Relaxed crystal structures

NaLaZr2O6 (Imm2), relaxed in r2SCAN:
{"group": "Imm2", "cell": {"a": 5.807, "b": 8.095, "c": 5.752}, "sites": [["Na", "2a", 0, 0, 0], ["La", "2b", 0, 0.5, 0.0329], ["Zr", "4d", 0, 0.2478, 0.5154], ["O", "2a", 0, 0, 0.4207], ["O", "2b", 0, 0.5, 0.623], ["O", "8e", 0.242, 0.3055, 0.2558]]}

KNaNb2O6 (Imm2), relaxed in r2SCAN:
{"group": "Imm2", "cell": {"a": 5.66, "b": 7.881, "c": 5.713}, "sites": [["Na", "2a", 0, 0, 0], ["K", "2b", 0, 0.5, 0.0405], ["Nb", "4d", 0, 0.2506, 0.5272], ["O", "2a", 0, 0, 0.5651], ["O", "2b", 0, 0.5, 0.5689], ["O", "8e", 0.2502, 0.2542, 0.3132]]}

NaAlSi2O6 (P-4), relaxed in r2SCAN:
{"group": "P-4", "cell": {"a": 6.796, "c": 6.155}, "sites": [["Na", "2g", 0, 0.5, 1.0726], ["Al", "1a", 0, 0, 0], ["Al", "1d", 0.5, 0.5, 0.5], ["Si", "4h", 0.2285, 0.1475, 0.3788], ["O", "4h", 0.2146, 0.0329, 0.1498], ["O", "4h", 0.398, 0.3065, 0.3547], ["O", "4h", 0.2584, -0.0134, 0.5773]]}

NaAlSi2O6 (P1), no spin, relaxed in r2SCAN:
{"group": "P1", "cell": {"a": 6.85, "b": 6.76, "c": 6.232, "alpha": 89.95, "beta": 87.54, "gamma": 90.18}, "sites": [["Na", "1a", 0.508, 0.132, 0.01], ["Na", "1a", -0.0137, 0.5106, 0.0764], ["Al", "1a", -0.0204, 0.0069, 0.0014], ["Al", "1a", 0.4771, 0.4953, 0.5049], ["Si", "1a", 0.1999, 0.1568, 0.3771], ["Si", "1a", 0.7593, 0.8484, 0.3902], ["Si", "1a", 0.127, 0.7746, 0.6207], ["Si", "1a", 0.8239, 0.2268, 0.6308], ["O", "1a", 0.1873, 0.0556, 0.1436], ["O", "1a", 0.7728, 0.973, 0.1691], ["O", "1a", 0.0125, 0.7922, 0.852], ["O", "1a", 0.9297, 0.2215, 0.8578], ["O", "1a", 0.3792, 0.3089, 0.3455], ["O", "1a", 0.598, 0.6822, 0.3648], ["O", "1a", 0.2786, 0.5993, 0.6412], ["O", "1a", 0.6486, 0.3805, 0.661], ["O", "1a", 0.2309, 0.991, 0.564], ["O", "1a", 0.7275, 0.0068, 0.5881], ["O", "1a", 0.972, 0.7384, 0.4275], ["O", "1a", -0.0105, 0.2711, 0.4355]]}

NaAlGe2O6 (P-4), relaxed in r2SCAN:
{"group": "P-4", "cell": {"a": 6.918, "c": 6.275}, "sites": [["Na", "2g", 0, 0.5, 0.0828], ["Al", "1a", 0, 0, 0], ["Al", "1d", 0.5, 0.5, 0.5], ["Ge", "4h", 0.2419, 0.143, 0.3759], ["O", "4h", 0.2198, 0.0166, 0.139], ["O", "4h", 0.427, 0.304, 0.3447], ["O", "4h", 0.2696, -0.0169, 0.5947]]}

NaAlSi2O6 (P2), relaxed in r2SCAN:
{"group": "P2", "cell": {"a": 6.832, "b": 6.151, "c": 6.685, "beta": 88.21}, "sites": [["Na", "1b", 0, -0.0292, 0.5], ["Na", "1c", 0.5, 0.2, 0], ["Si", "1a", 0, 0.067, 0], ["Si", "1d", 0.5, 0.566, 0.5], ["Al", "2e", 0.1554, 0.4527, 0.2269], ["Si", "2e", -0.2233, 0.6917, 0.1654], ["O", "2e", 0.0418, 0.1991, 0.2026], ["O", "2e", -0.0181, 0.6562, 0.276], ["O", "2e", 0.2699, 0.5, -0.01], ["O", "2e", 0.3362, 0.42, 0.3986], ["O", "2e", -0.2012, 0.925, 0.0461], ["O", "2e", -0.3982, 0.7281, 0.3319]]}

NaGaSi2O6 (P-4), relaxed in r2SCAN:
{"group": "P-4", "cell": {"a": 6.862, "c": 6.15}, "sites": [["Na", "2g", 0, 0.5, 0.0721], ["Ga", "1a", 0, 0, 0], ["Ga", "1d", 0.5, 0.5, 0.5], ["Si", "4h", 0.2332, 0.1378, 0.3811], ["O", "4h", 0.2256, 0.0219, 0.1524], ["O", "4h", 0.4083, 0.2881, 0.3572], ["O", "4h", 0.2526, -0.0215, 0.5825]]}

NaGaSi2O6 (P2), no spin, relaxed in r2SCAN:
{"group": "P2", "cell": {"a": 6.9, "b": 6.182, "c": 6.718, "beta": 87.84}, "sites": [["Na", "1b", 0, -0.0292, 0.5], ["Na", "1c", 0.5, 0.2004, 0], ["Si", "1a", 0, 0.0587, 0], ["Si", "1d", 0.5, 0.5631, 0.5], ["Ga", "2e", 0.1517, 0.4519, 0.2293], ["Si", "2e", -0.2273, 0.6903, 0.1667], ["O", "2e", 0.0337, 0.1883, 0.2046], ["O", "2e", -0.0264, 0.6626, 0.2822], ["O", "2e", 0.2726, 0.4933, -0.0186], ["O", "2e", 0.3387, 0.4113, 0.4049], ["O", "2e", -0.2014, 0.9178, 0.0411], ["O", "2e", -0.4032, 0.726, 0.3308]]}

NaSi2BO6 (P-4), relaxed in r2SCAN:
{"group": "P-4", "cell": {"a": 6.383, "c": 5.913}, "sites": [["Na", "2g", 0, 0.5, 0.084], ["B", "1a", 0, 0, 0], ["B", "1d", 0.5, 0.5, 0.5], ["Si", "4h", 0.226, 0.1705, 0.3719], ["O", "4h", 0.1903, 0.0536, 0.132], ["O", "4h", 0.4047, 0.3428, 0.3493], ["O", "4h", 0.2798, -0.0001, 0.5685]]}

NaPt2AlO6 (P63/mcm), relaxed in r2SCAN:
{"group": "P6_3/mcm", "cell": {"a": 5.176, "c": 11.706}, "sites": [["Na", "2a", 0, 0, 0.25], ["Al", "2b", 0, 0, 0], ["Pt", "4d", "1/3", "2/3", 0], ["O", "12k", 0.3192, 0, 0.0848]]}
